Relaxed point defects in In4GeS4 (Pa-3)

Each is one defect in a periodic cell, named by the atoms that it adds and removes. Nearby atoms may have rearranged, and its site needn't be the most stable one. Unless it was free, the lattice is the bulk crystal's, which may come from another functional.

Cd in place of one In atom (CdGe8In31S32, charge +1), loosely relaxed in r2SCAN:
72
Lattice="12.3044 0 0 0 12.3044 0 0 0 12.3044" pbc="T T T"
In 11.389 2.763 0.358
In 6.897 8.9 0.462
Ge 0.584 0.582 0.579
In 8.953 5.722 0.729
In 9.445 11.889 0.817
S 11.383 5.166 0.923
S 7.04 11.34 0.948
S 9.039 2.091 0.954
S 9.29 8.24 0.956
Ge 4.921 7.364 1.248
S 5.385 3.013 2.031
S 0.959 9.031 2.085
In 5.822 5.405 2.752
In 3.428 8.88 2.774
In 0.366 11.384 2.755
S 2.044 5.377 3.006
S 4.029 11.363 3.004
S 8.313 5.253 3.142
Cd 3.163 3.154 3.152
S 10.163 11.323 3.165
In 8.891 2.782 3.425
In 11.85 5.408 3.378
In 9.512 8.869 3.421
In 6.545 11.578 3.386
S 11.371 3.014 4.018
S 7.08 9.212 4.111
Ge 7.371 1.256 4.912
Ge 11.07 7.401 4.918
S 5.174 5.162 5.161
S 3.154 8.305 5.248
S 0.933 11.38 5.16
S 3.015 2.037 5.372
In 2.763 5.814 5.399
In 3.388 11.841 5.399
In 0.74 8.947 5.717
In 5.406 2.754 5.816
In 11.571 3.393 6.536
In 6.924 9.549 6.633
In 8.898 0.467 6.895
In 9.547 6.638 6.918
S 11.341 0.953 7.032
S 9.2 4.116 7.072
S 7.106 7.109 7.101
S 9.321 10.261 7.187
Ge 1.256 4.913 7.358
Ge 4.92 11.068 7.397
S 0.965 9.283 8.237
S 5.256 3.145 8.308
In 5.723 0.735 8.945
In 2.782 3.427 8.878
In 0.466 6.892 8.894
In 3.428 9.505 8.865
S 2.099 0.957 9.029
S 4.118 7.076 9.203
S 8.24 0.965 9.287
S 10.259 7.182 9.32
In 11.893 0.821 9.438
In 8.875 3.43 9.503
In 6.64 6.923 9.542
In 9.614 9.614 9.614
S 11.33 3.172 10.155
S 7.183 9.325 10.255
Ge 7.403 4.923 11.062
S 0.958 7.033 11.333
S 3.173 10.159 11.32
Ge 11.265 11.262 11.257
In 2.761 0.359 11.38
S 5.163 0.928 11.377
S 3.019 4.021 11.361
In 3.395 6.538 11.57
In 5.413 3.381 11.837
In 0.824 9.439 11.881

Cd in place of one In atom (CdGe8In31S32, charge +3), loosely relaxed in r2SCAN:
72
Lattice="12.3044 0 0 0 12.3044 0 0 0 12.3044" pbc="T T T"
In 11.541 2.757 0.4
In 6.796 8.931 0.546
In 8.943 5.735 0.743
S 11.374 5.213 0.818
S 9.203 8.26 0.841
In 9.45 11.893 0.766
S 9.13 2.099 0.855
S 7.011 11.366 0.982
Ge 1.191 1.241 1.293
Ge 4.854 7.399 1.389
S 5.167 3.024 2.134
S 0.889 9.194 2.16
In 2.694 2.812 2.735
In 5.756 5.396 2.795
In 0.353 11.595 2.83
S 2.063 5.261 2.9
In 3.348 8.966 2.857
S 8.249 5.208 3.098
S 10.133 11.362 3.143
In 11.843 5.301 3.24
In 8.83 2.74 3.303
In 9.415 8.928 3.283
S 3.952 11.423 3.254
In 6.493 11.602 3.416
S 11.3 2.929 3.922
S 6.977 9.186 4.028
Ge 10.867 7.26 4.618
Ge 7.333 1.298 4.882
S 5.276 5.281 5.226
In 2.849 5.76 5.246
In 0.468 8.8 5.344
S 0.795 11.279 5.297
S 2.894 2.222 5.365
S 2.936 8.245 5.357
In 3.187 11.766 5.643
In 5.413 2.853 5.764
In 11.548 3.168 6.424
In 6.831 9.506 6.529
Ge 1.736 3.903 6.72
In 9.579 6.61 6.749
In 8.859 0.492 6.842
S 9.151 10.289 7.017
S 11.307 0.82 7.119
S 9.369 4.129 7.186
S 7.168 7.094 7.153
Ge 4.972 11.138 7.454
S 12.192 8.972 7.995
S 5.325 3.18 8.282
S 10.752 7.705 8.794
In 5.823 0.826 8.948
In 2.863 3.201 8.978
Cd 1.694 7.663 8.968
S 2.131 0.777 9.255
S 8.314 0.897 9.297
S 4.116 7.145 9.374
In 11.901 0.731 9.547
In 6.717 6.725 9.546
In 4.389 9.708 9.542
In 9.38 9.924 9.493
In 9.032 3.335 9.61
S 11.48 3.121 10.19
S 6.963 9.202 10.27
Ge 7.457 4.787 11.118
Ge 11.051 11.107 11.129
S 0.913 7.061 11.244
S 5.208 0.921 11.363
S 3.03 4.021 11.354
In 2.777 0.403 11.676
S 3.139 10.184 11.657
In 3.277 6.522 11.807
In 5.411 3.332 11.92
In 0.656 9.441 11.942

Cd in place of one In atom (CdGe8In31S32, charge -1), loosely relaxed in r2SCAN:
72
Lattice="12.3044 0 0 0 12.3044 0 0 0 12.3044" pbc="T T T"
In 11.585 2.738 0.454
In 6.889 8.928 0.452
In 8.937 5.715 0.739
In 9.53 11.877 0.746
S 9.177 2.086 0.949
S 11.358 5.195 0.937
S 7.096 11.363 0.948
S 9.273 8.239 0.951
Ge 1.298 1.302 1.304
Ge 4.914 7.39 1.266
S 5.299 3.031 2.082
S 0.951 9.175 2.087
In 0.45 11.585 2.733
Cd 2.797 2.797 2.795
In 5.729 5.387 2.772
In 3.399 8.895 2.782
S 2.084 5.3 3.029
S 8.255 5.238 3.13
S 4.072 11.347 3.053
S 10.222 11.356 3.116
In 8.897 2.781 3.397
In 11.906 5.431 3.36
In 9.557 8.914 3.405
In 6.582 11.584 3.382
S 11.348 3.058 4.068
S 7.106 9.205 4.078
Ge 7.392 1.265 4.911
Ge 11.069 7.397 4.905
S 5.212 5.209 5.21
S 3.137 8.252 5.239
S 0.935 11.358 5.19
S 3.027 2.086 5.297
In 2.773 5.727 5.384
In 3.359 11.906 5.426
In 5.385 2.77 5.727
In 0.746 8.934 5.715
In 11.578 3.385 6.581
In 6.886 9.539 6.597
In 8.926 0.451 6.89
In 9.535 6.598 6.887
S 11.363 0.949 7.092
S 9.197 4.081 7.108
S 7.1 7.105 7.103
S 9.265 10.231 7.11
Ge 1.267 4.907 7.386
Ge 4.899 11.072 7.393
S 0.952 9.27 8.243
S 5.24 3.129 8.253
In 5.713 0.74 8.939
In 2.784 3.401 8.897
In 0.451 6.885 8.924
In 3.404 9.561 8.916
S 2.091 0.954 9.18
S 4.076 7.111 9.205
S 8.237 0.954 9.275
S 10.232 7.108 9.263
In 11.879 0.749 9.528
In 6.594 6.887 9.537
In 8.915 3.405 9.559
In 9.559 9.559 9.56
S 11.357 3.119 10.229
S 7.108 9.263 10.233
Ge 7.393 4.905 11.069
Ge 11.073 11.07 11.067
S 5.188 0.937 11.361
S 3.055 4.07 11.35
S 0.951 7.092 11.358
S 3.117 10.226 11.359
In 2.733 0.451 11.589
In 3.384 6.581 11.586
In 5.429 3.36 11.903
In 0.748 9.526 11.878

Cd in place of one In atom (CdGe8In31S32, atomic moments summing to 0.5 μB), relaxed in r2SCAN:
72
Lattice="12.3044 0 0 0 12.3044 0 0 0 12.3044" pbc="T T T"
In 11.556 2.834 0.449
In 6.894 8.932 0.449
In 8.915 5.734 0.748
In 9.531 11.878 0.751
S 11.35 5.254 0.947
S 9.2 2.09 0.96
S 9.276 8.249 0.961
S 7.102 11.368 0.952
Ge 1.193 1.193 1.193
Ge 4.917 7.386 1.255
S 5.257 2.999 2.045
S 0.961 9.192 2.088
Cd 2.811 2.822 2.823
In 5.709 5.373 2.757
In 3.412 8.894 2.775
In 0.449 11.55 2.825
S 2.046 5.268 2.999
S 4.067 11.35 3.048
S 8.228 5.218 3.125
S 10.228 11.373 3.127
In 8.9 2.773 3.414
In 11.868 5.446 3.383
In 9.554 8.92 3.413
In 6.583 11.583 3.383
S 11.354 3.058 4.06
S 7.106 9.209 4.081
Ge 7.389 1.256 4.917
Ge 11.057 7.412 4.926
S 5.193 5.192 5.191
S 3.132 8.233 5.225
S 0.945 11.356 5.247
S 2.998 2.049 5.263
In 2.76 5.715 5.374
In 3.383 11.87 5.433
In 5.373 2.759 5.714
In 0.751 8.919 5.735
In 11.577 3.384 6.58
In 6.901 9.529 6.601
In 8.927 0.448 6.898
In 9.528 6.601 6.903
S 11.365 0.952 7.099
S 9.201 4.083 7.111
S 7.091 7.093 7.094
S 9.277 10.233 7.12
Ge 1.254 4.915 7.383
Ge 4.917 11.058 7.404
S 5.225 3.123 8.235
S 0.958 9.276 8.252
In 5.732 0.745 8.916
In 2.776 3.415 8.892
In 0.447 6.892 8.927
In 3.41 9.553 8.919
S 2.094 0.962 9.191
S 4.082 7.108 9.206
S 8.248 0.96 9.281
S 10.232 7.114 9.28
In 11.881 0.757 9.53
In 6.6 6.899 9.531
In 8.92 3.411 9.558
In 9.567 9.564 9.568
S 11.375 3.134 10.231
S 7.117 9.276 10.234
Ge 7.403 4.919 11.06
Ge 11.09 11.087 11.084
S 3.052 4.063 11.349
S 5.24 0.942 11.351
S 0.956 7.094 11.362
S 3.132 10.227 11.373
In 2.82 0.442 11.55
In 3.385 6.58 11.581
In 5.436 3.377 11.867
In 0.756 9.525 11.874

Cd in place of one In atom (CdGe8In31S32, charge +2, atomic moments summing to 0.6 μB), loosely relaxed in r2SCAN:
72
Lattice="12.3044 0 0 0 12.3044 0 0 0 12.3044" pbc="T T T"
In 11.568 2.758 0.426
In 6.814 8.935 0.503
In 9.492 11.882 0.748
In 8.935 5.727 0.76
S 9.215 8.252 0.839
S 9.17 2.09 0.9
S 11.364 5.204 0.865
S 7.052 11.368 0.951
Ge 1.216 1.226 1.294
Ge 4.886 7.406 1.39
S 5.209 3.019 2.132
S 0.896 9.163 2.064
In 2.747 2.722 2.784
In 5.749 5.395 2.816
In 3.325 8.934 2.833
In 0.384 11.535 2.793
S 2.087 5.191 2.959
S 8.251 5.211 3.123
S 3.991 11.378 3.144
S 10.163 11.357 3.122
In 8.873 2.75 3.348
In 11.874 5.328 3.277
In 9.452 8.925 3.282
In 6.521 11.6 3.385
S 11.334 2.982 4.022
S 7.021 9.194 4.023
Ge 10.924 7.307 4.652
Ge 7.351 1.292 4.884
S 5.244 5.252 5.25
S 2.981 2.101 5.279
In 2.819 5.746 5.29
S 2.954 8.251 5.309
S 0.831 11.286 5.264
In 0.493 8.827 5.517
In 3.238 11.847 5.514
In 5.38 2.805 5.736
In 11.531 3.319 6.528
In 6.869 9.553 6.523
In 9.567 6.621 6.735
In 8.909 0.511 6.829
S 9.214 10.307 7.004
S 11.356 0.923 7.098
S 7.167 7.135 7.144
S 9.257 4.147 7.19
Ge 1.406 4.602 7.184
Ge 4.953 11.149 7.387
S 0.081 8.763 8.157
S 5.245 3.189 8.257
S 10.742 7.669 8.816
In 5.779 0.827 8.92
Cd 1.491 6.738 8.856
In 2.804 3.28 8.99
S 2.111 0.86 9.23
S 8.286 0.924 9.264
S 4.109 7.14 9.362
In 4.275 9.668 9.411
In 11.882 0.746 9.535
In 6.654 6.735 9.533
In 9.395 9.883 9.476
In 8.993 3.353 9.617
S 11.443 3.126 10.216
S 6.961 9.214 10.23
Ge 7.444 4.821 11.117
Ge 11.071 11.087 11.09
S 5.216 0.926 11.35
S 0.962 7.015 11.297
S 3.055 4.033 11.399
In 2.78 0.431 11.643
S 3.15 10.213 11.569
In 3.334 6.544 11.796
In 0.712 9.424 11.82
In 5.429 3.335 11.924

P in place of one Ge atom (Ge7In32PS32, charge +3), loosely relaxed in r2SCAN:
72
Lattice="12.3044 0 0 0 12.3044 0 0 0 12.3044" pbc="T T T"
In 6.752 8.924 0.361
In 11.752 2.747 0.475
In 9.538 11.251 0.46
In 8.962 5.707 0.569
S 7.134 11.347 0.912
S 11.356 5.124 0.992
S 9.173 8.253 0.965
P 1.481 1.371 1.19
Ge 4.8 7.424 1.224
S 9.734 1.544 1.558
S 0.879 9.4 2.045
S 5.286 3.065 2.084
In 3.355 8.991 2.735
In 0.655 11.797 2.672
S 10.366 12.237 2.724
In 2.883 2.844 2.767
In 5.646 5.485 2.768
S 2.119 5.236 3
S 8.227 5.365 3.046
S 4.083 11.431 2.996
In 6.623 11.591 3.343
In 11.927 5.439 3.424
In 9.052 8.058 3.484
In 8.947 2.99 3.874
S 11.441 3.081 4.148
S 6.873 9.149 4.051
Ge 7.351 1.234 4.988
Ge 11.061 7.375 4.98
S 0.905 11.498 5.113
S 2.994 2.115 5.169
S 5.204 5.234 5.201
S 3.014 8.296 5.162
In 2.774 5.771 5.417
In 3.382 11.895 5.391
In 5.366 2.805 5.747
In 0.66 9.063 5.661
In 6.826 9.497 6.584
In 11.662 3.358 6.668
In 8.917 0.387 6.937
In 9.538 6.498 6.946
S 9.237 10.166 6.977
S 11.354 0.918 7.106
S 9.215 3.982 7.06
S 7.108 7.061 7.067
Ge 1.283 4.949 7.422
Ge 4.877 11.07 7.39
S 0.894 9.306 8.194
S 5.224 3.111 8.258
In 5.716 0.72 8.933
In 2.784 3.445 8.926
In 0.425 6.922 8.92
In 3.354 9.56 8.87
S 2.076 0.989 9.219
S 4.022 7.105 9.171
S 8.231 0.868 9.317
S 10.208 7.006 9.304
In 9.534 9.45 9.391
In 11.869 0.724 9.514
In 8.84 3.318 9.513
In 6.532 6.888 9.477
S 7.106 9.255 10.169
S 11.291 3.025 10.337
Ge 11.17 10.888 10.81
Ge 7.358 4.89 10.976
S 5.259 0.947 11.395
S 3.02 4.054 11.388
S 0.906 7.05 11.372
S 3.134 10.242 11.357
In 2.862 0.432 11.507
In 3.337 6.568 11.543
In 0.783 9.474 11.825
In 5.398 3.395 11.861

P in place of one Ge atom (Ge7In32PS32, charge +2, atomic moments summing to 0.6 μB), loosely relaxed in r2SCAN:
72
Lattice="12.3044 0 0 0 12.3044 0 0 0 12.3044" pbc="T T T"
In 11.553 2.744 0.42
In 6.907 8.958 0.391
In 8.998 5.774 0.544
In 9.5 11.849 0.643
S 9.134 2.07 0.719
S 11.404 5.182 0.976
S 9.285 8.277 0.951
S 7.074 11.375 0.954
P 1.22 1.208 1.23
Ge 4.896 7.471 1.193
S 5.512 3.105 2.048
S 0.897 9.209 2.056
In 3.359 8.972 2.676
In 0.4 11.556 2.727
In 3.058 2.306 2.823
In 5.764 5.571 2.77
In 8.068 2.668 2.901
S 8.349 5.196 2.998
S 4.009 11.422 3.052
S 10.197 11.491 3.054
In 11.127 5.592 3.403
In 9.495 9.056 3.395
In 6.527 11.534 3.389
S 1.557 4.523 3.477
S 7.037 9.169 4.046
S 12.231 3.39 4.118
Ge 7.367 1.199 4.927
Ge 10.929 7.604 5.016
S 5.141 5.149 5.138
S 3.058 8.146 5.085
S 0.934 11.368 5.154
S 3.056 1.991 5.374
In 2.742 5.671 5.538
In 3.376 11.8 5.502
In 0.761 8.943 5.712
In 5.416 2.741 5.808
In 6.909 9.516 6.571
In 9.022 0.47 6.833
In 11.786 3.464 6.784
In 9.477 6.61 6.94
S 11.449 1.003 7.028
S 9.34 4.082 6.978
S 7.042 7.069 7.05
S 9.286 10.249 7.042
Ge 4.944 11.02 7.438
Ge 1.37 4.993 7.622
S 0.962 9.323 8.229
S 5.275 3.124 8.312
In 5.755 0.713 8.949
In 2.842 3.402 9.036
In 0.409 6.983 8.986
In 3.411 9.556 8.951
S 2.112 0.967 9.238
S 8.287 0.968 9.201
S 4.048 7.099 9.197
S 10.201 7.114 9.3
In 8.98 3.412 9.448
In 11.887 0.745 9.487
In 6.559 6.928 9.484
In 9.536 9.578 9.499
S 11.424 3.132 10.21
S 7.087 9.3 10.186
Ge 7.449 4.933 10.921
Ge 11.058 11.069 10.994
S 5.205 0.946 11.392
S 0.93 7.099 11.409
S 3.098 10.229 11.415
S 3.108 4.049 11.485
In 2.772 0.421 11.586
In 3.368 6.578 11.56
In 5.531 3.385 11.79
In 0.7 9.537 11.847

P in place of one Ge atom (Ge15In64PS64, charge +1), relaxed in r2SCAN:
144
Lattice="12.3044 12.3044 0 12.3044 0 -12.3044 0 12.3044 -12.3044" pbc="T T T"
P 13.568 13.568 -23.346
In 12.763 11.581 -21.834
In 15.066 15.07 -21.846
In 18.006 17.717 -21.838
S 10.267 11.395 -21.522
S 20.518 17.501 -21.497
In 21.873 21.229 -21.208
S 11.378 15.324 -20.536
S 19.425 21.508 -20.535
Ge 23.371 19.71 -19.698
S 13.261 11.405 -19.418
S 15.316 14.369 -19.436
S 17.509 17.51 -19.407
S 15.418 20.52 -19.415
In 15.713 11.848 -19.198
In 15.078 18.008 -19.2
In 13.046 8.949 -18.907
In 17.714 15.078 -18.909
In 11.568 15.669 -18.003
In 19.2 21.834 -18.011
In 8.914 12.739 -17.694
In 21.832 18.904 -17.716
S 9.272 10.222 -17.503
S 11.351 13.238 -17.505
S 21.508 16.38 -17.489
S 19.396 19.397 -17.516
Ge 17.229 11.059 -17.2
Ge 13.548 17.209 -17.214
Ge 17.215 23.372 -17.204
S 13.253 9.294 -16.392
S 17.501 15.42 -16.396
In 12.738 6.914 -15.695
In 15.702 9.555 -15.699
In 5.704 13.047 -15.661
In 18.025 13.052 -15.677
In 15.056 15.703 -15.697
In 12.747 19.195 -15.682
In 15.708 21.871 -15.686
S 14.391 13.253 -15.426
S 16.38 19.424 -15.405
S 10.222 7.107 -15.339
S 8.218 13.254 -15.313
S 20.549 13.259 -15.335
S 10.226 19.392 -15.335
In 9.56 9.559 -15.051
In 11.873 13.05 -15.071
In 8.911 15.703 -15.053
In 18.904 19.198 -15.08
In 21.23 15.707 -15.042
S 7.109 9.271 -14.389
S 19.392 9.274 -14.386
S 11.362 15.432 -14.386
S 11.398 3.088 -14.343
Ge 7.407 17.228 -13.551
Ge 11.067 11.07 -13.544
Ge 19.708 17.213 -13.542
S 13.236 7.107 -13.259
S 15.319 4.074 -13.233
S 15.428 10.221 -13.249
S 3.087 10.266 -13.214
S 5.19 13.26 -13.204
S 17.517 13.252 -13.246
S 15.343 16.378 -13.249
S 13.254 19.394 -13.243
In 15.666 6.606 -13.041
In 15.081 12.744 -13.044
In 2.774 12.763 -13.029
In 15.691 18.889 -13.033
In 5.411 15.713 -12.762
In 13.015 21.818 -12.776
In 13.046 9.54 -12.737
In 17.72 15.684 -12.734
In 6.918 8.916 -11.872
In 19.196 8.928 -11.864
In 11.567 15.084 -11.865
In 11.583 2.777 -11.848
In 8.949 5.703 -11.565
In 21.82 11.836 -11.596
In 9.542 11.874 -11.561
In 8.933 18.025 -11.56
S 9.298 8.217 -11.356
S 7.108 11.353 -11.374
S 19.395 11.369 -11.358
S 9.186 14.392 -11.359
S 11.363 17.52 -11.356
S 9.275 20.548 -11.352
S 11.405 5.192 -11.349
S 21.556 14.361 -11.333
Ge 4.929 7.394 -11.061
Ge 17.209 7.4 -11.065
Ge 13.551 13.55 -11.057
S 13.276 21.554 -10.251
S 13.25 9.184 -10.22
S 5.171 15.318 -10.241
S 17.517 15.339 -10.215
In 3.428 8.916 -9.557
In 15.702 8.914 -9.556
In 5.727 5.41 -9.524
In 12.744 11.565 -9.525
In 15.061 15.063 -9.548
S 14.366 5.175 -9.293
S 4.074 11.377 -9.289
S 16.376 11.361 -9.268
S 14.393 17.519 -9.273
S 8.254 5.197 -9.187
S 10.222 11.361 -9.178
In 8.917 2.75 -8.877
In 11.846 5.415 -8.897
In 9.555 8.911 -8.907
In 6.606 11.567 -8.943
In 18.888 11.576 -8.92
In 8.912 15.056 -8.908
In 11.875 17.724 -8.926
S 7.097 9.186 -8.244
S 11.359 15.346 -8.235
Ge 7.392 1.247 -7.38
Ge 11.057 7.41 -7.377
Ge 7.397 13.547 -7.403
S 5.216 5.216 -7.093
S 3.12 8.253 -7.109
S 13.255 11.363 -7.089
S 15.338 14.394 -7.092
In 2.784 5.726 -6.898
In 15.687 11.876 -6.89
In 5.409 2.784 -6.58
In 13.051 8.933 -6.584
In 6.895 9.526 -5.726
In 11.576 15.692 -5.723
In 9.525 6.58 -5.408
In 8.925 12.746 -5.414
S 9.187 4.061 -5.207
S 7.094 7.094 -5.208
S 9.273 10.224 -5.22
S 11.365 13.254 -5.22
Ge 1.247 4.927 -4.916
S 5.198 3.122 -4.053
S 13.259 9.273 -4.059
In 2.751 3.43 -3.391
S 4.059 7.098 -3.117
S 14.359 13.279 -3.056
In 6.578 6.895 -2.778
In 9.528 9.528 -2.779
In 11.833 13.015 -2.795
Ge 11.035 11.036 -1.273

N in place of one Ge atom (Ge7In32NS32, charge +1), relaxed in r2SCAN:
72
Lattice="12.3044 0 0 0 12.3044 0 0 0 12.3044" pbc="T T T"
In 6.949 8.876 0.44
In 11.845 2.614 0.585
In 9.007 5.644 0.734
In 9.533 11.812 0.67
S 9.333 8.182 0.946
S 7.115 11.337 0.906
S 9.431 2.023 0.984
S 11.462 5.083 0.956
Ge 4.932 7.375 1.239
N 1.307 1.307 1.304
S 5.084 2.966 2.048
S 0.994 9.427 2.019
In 2.623 2.627 2.615
In 0.592 11.843 2.605
In 3.421 8.947 2.682
In 5.679 5.352 2.756
S 2.051 5.085 2.962
S 4.079 11.399 2.998
S 10.37 11.446 3.015
S 8.21 5.109 3.069
In 6.61 11.598 3.338
In 8.95 2.686 3.411
In 11.855 5.414 3.394
In 9.637 8.977 3.367
S 7.166 9.237 4.036
S 11.402 3.006 4.07
Ge 7.381 1.24 4.922
Ge 11.061 7.421 4.914
S 2.966 2.056 5.074
S 3.079 8.205 5.104
S 0.962 11.462 5.074
S 5.205 5.195 5.194
In 2.765 5.674 5.347
In 3.4 11.86 5.406
In 0.743 9.003 5.637
In 5.354 2.757 5.671
In 11.599 3.345 6.604
In 6.887 9.521 6.557
In 8.877 0.444 6.944
In 9.516 6.561 6.883
S 11.34 0.913 7.105
S 7.081 7.085 7.081
S 9.25 10.227 7.084
S 9.236 4.042 7.165
Ge 1.247 4.925 7.37
Ge 4.915 11.066 7.414
S 5.111 3.072 8.204
S 0.952 9.328 8.178
In 2.689 3.417 8.945
In 0.447 6.946 8.869
In 5.644 0.74 9.003
In 3.372 9.637 8.973
S 10.231 7.084 9.245
S 4.042 7.168 9.234
S 8.183 0.948 9.329
S 2.027 0.991 9.426
In 11.815 0.678 9.524
In 6.561 6.885 9.516
In 9.514 9.509 9.51
In 8.979 3.369 9.635
S 7.087 9.248 10.225
S 11.448 3.023 10.366
Ge 11.012 11.005 10.998
Ge 7.419 4.916 11.059
S 0.917 7.109 11.331
S 3.008 4.076 11.397
S 3.024 10.371 11.444
S 5.081 0.959 11.461
In 3.346 6.606 11.597
In 2.612 0.589 11.842
In 0.681 9.526 11.809
In 5.416 3.396 11.853

N in place of one Ge atom (Ge7In32NS32, charge +3), loosely relaxed in r2SCAN:
72
Lattice="12.3044 0 0 0 12.3044 0 0 0 12.3044" pbc="T T T"
In 6.79 8.912 0.372
In 9.593 11.264 0.476
In 12.059 2.648 0.552
In 9.014 5.646 0.57
S 7.188 11.344 0.924
S 11.417 5.034 0.999
S 9.196 8.2 0.968
N 1.507 1.411 1.242
Ge 4.809 7.428 1.223
S 9.906 1.568 1.505
S 0.904 9.568 2.012
S 5.206 3.03 2.06
In 0.863 12.016 2.535
In 2.763 2.722 2.587
In 3.338 9.01 2.689
S 10.549 12.269 2.673
In 5.599 5.448 2.755
S 2.099 5.151 2.938
S 8.204 5.305 3.021
S 4.066 11.457 2.974
In 6.624 11.585 3.342
In 11.922 5.438 3.425
In 9.012 8.015 3.481
In 8.976 2.93 3.804
S 6.837 9.138 4.051
S 11.458 3.071 4.162
Ge 7.355 1.23 4.983
S 2.962 2.103 5.049
Ge 11.035 7.374 4.981
S 0.928 11.551 5.016
S 2.958 8.267 5.094
S 5.191 5.226 5.193
In 2.748 5.726 5.361
In 3.384 11.904 5.399
In 0.636 9.113 5.594
In 5.327 2.786 5.695
In 6.802 9.476 6.586
In 11.667 3.327 6.685
In 8.892 0.394 6.972
In 9.533 6.473 6.962
S 9.205 10.172 6.973
S 11.351 0.883 7.121
S 9.235 3.959 7.113
S 7.096 7.04 7.072
Ge 1.276 4.949 7.407
Ge 4.871 11.073 7.407
S 0.884 9.338 8.149
S 5.162 3.08 8.224
In 2.742 3.442 8.945
In 0.437 6.955 8.886
In 3.318 9.643 8.939
In 5.648 0.722 8.993
S 4.005 7.168 9.208
S 10.22 7.001 9.307
S 8.188 0.861 9.352
S 2.051 1.016 9.406
In 9.502 9.429 9.377
In 11.85 0.693 9.529
In 6.512 6.887 9.483
In 8.892 3.29 9.567
S 7.089 9.25 10.179
S 11.354 2.974 10.429
Ge 11.14 10.853 10.782
Ge 7.382 4.888 10.972
S 3.013 4.054 11.415
S 0.887 7.07 11.356
S 3.08 10.376 11.423
S 5.171 0.948 11.468
In 3.313 6.583 11.566
In 2.723 0.616 11.787
In 0.77 9.492 11.802
In 5.422 3.395 11.853

N in place of one Ge atom (Ge7In32NS32, charge -1), relaxed in r2SCAN:
72
Lattice="12.3044 0 0 0 12.3044 0 0 0 12.3044" pbc="T T T"
In 6.93 8.906 0.454
In 11.842 2.583 0.581
In 8.991 5.668 0.743
In 9.542 11.857 0.722
S 11.413 5.104 0.947
S 9.31 8.205 0.948
S 7.111 11.355 0.93
S 9.33 2.063 0.967
Ge 4.923 7.394 1.25
N 1.285 1.28 1.279
S 5.123 3.001 2.065
S 0.977 9.316 2.065
In 2.588 2.586 2.577
In 0.595 11.831 2.574
In 3.404 8.926 2.728
In 5.685 5.363 2.754
S 2.077 5.128 2.993
S 8.213 5.156 3.097
S 4.129 11.348 3.061
S 10.327 11.395 3.062
In 8.934 2.722 3.394
In 11.886 5.432 3.362
In 9.626 8.964 3.379
In 6.639 11.571 3.374
S 11.349 3.072 4.126
S 7.16 9.2 4.066
Ge 7.397 1.254 4.918
Ge 11.078 7.413 4.902
S 3.006 2.066 5.111
S 0.959 11.41 5.094
S 5.213 5.204 5.2
S 3.107 8.202 5.162
In 2.765 5.673 5.359
In 3.371 11.879 5.425
In 5.367 2.759 5.68
In 0.753 8.987 5.657
In 11.563 3.385 6.635
In 6.889 9.543 6.581
In 8.905 0.464 6.93
In 9.532 6.579 6.875
S 11.355 0.94 7.104
S 7.098 7.105 7.094
S 9.258 10.242 7.105
S 9.191 4.068 7.164
Ge 1.253 4.921 7.386
Ge 4.911 11.084 7.411
S 5.159 3.099 8.212
S 0.958 9.315 8.197
In 2.721 3.401 8.927
In 0.461 6.936 8.89
In 5.665 0.749 8.993
In 3.391 9.621 8.955
S 10.239 7.104 9.244
S 4.067 7.154 9.196
S 2.072 0.973 9.319
S 8.204 0.953 9.309
In 11.866 0.726 9.535
In 6.583 6.884 9.53
In 9.554 9.545 9.546
In 8.963 3.384 9.633
S 7.11 9.254 10.234
S 11.397 3.068 10.316
Ge 11.057 11.05 11.046
Ge 7.409 4.911 11.077
S 3.056 4.126 11.349
S 0.934 7.11 11.34
S 5.104 0.964 11.414
S 3.083 10.312 11.392
In 3.375 6.637 11.57
In 2.583 0.58 11.832
In 5.423 3.377 11.876
In 0.737 9.541 11.856

N in place of one Ge atom (Ge7In32NS32, atomic moments summing to 0.6 μB), relaxed in r2SCAN:
72
Lattice="12.3044 0 0 0 12.3044 0 0 0 12.3044" pbc="T T T"
In 6.941 8.887 0.444
In 11.841 2.595 0.581
In 8.998 5.649 0.736
In 9.536 11.835 0.691
S 11.437 5.09 0.949
S 9.321 8.187 0.944
S 7.113 11.342 0.915
S 9.377 2.043 0.972
Ge 4.927 7.38 1.238
N 1.295 1.294 1.289
S 0.984 9.374 2.04
S 5.098 2.982 2.055
In 2.602 2.605 2.594
In 0.591 11.839 2.588
In 3.411 8.933 2.697
In 5.678 5.355 2.753
S 2.062 5.1 2.975
S 4.105 11.367 3.028
S 10.347 11.416 3.034
S 8.208 5.13 3.08
In 8.938 2.699 3.4
In 11.867 5.417 3.375
In 9.634 8.969 3.369
In 6.624 11.578 3.353
S 7.164 9.213 4.048
S 11.369 3.037 4.099
Ge 7.386 1.242 4.919
Ge 11.068 7.412 4.904
S 2.981 2.062 5.089
S 3.091 8.201 5.127
S 0.958 11.433 5.082
S 5.203 5.194 5.194
In 2.76 5.672 5.35
In 3.382 11.869 5.41
In 0.746 8.993 5.641
In 5.356 2.753 5.672
In 11.578 3.36 6.62
In 6.882 9.526 6.566
In 8.886 0.45 6.937
In 9.521 6.569 6.876
S 11.343 0.921 7.102
S 7.085 7.09 7.084
S 9.25 10.232 7.092
S 9.212 4.054 7.166
Ge 1.246 4.921 7.377
Ge 4.907 11.071 7.407
S 5.131 3.082 8.204
S 0.952 9.319 8.182
In 2.701 3.407 8.934
In 0.451 6.94 8.879
In 5.647 0.74 8.995
In 3.376 9.63 8.964
S 10.234 7.09 9.242
S 4.052 7.161 9.21
S 8.185 0.947 9.318
S 2.048 0.979 9.371
In 11.839 0.697 9.526
In 6.569 6.882 9.52
In 9.531 9.524 9.523
In 8.97 3.372 9.634
S 7.097 9.249 10.228
S 11.418 3.04 10.34
Ge 11.03 11.023 11.017
Ge 7.411 4.91 11.065
S 0.922 7.11 11.335
S 5.09 0.957 11.434
S 3.032 4.103 11.369
S 3.048 10.343 11.415
In 3.359 6.622 11.577
In 2.596 0.586 11.835
In 0.705 9.533 11.832
In 5.416 3.383 11.863
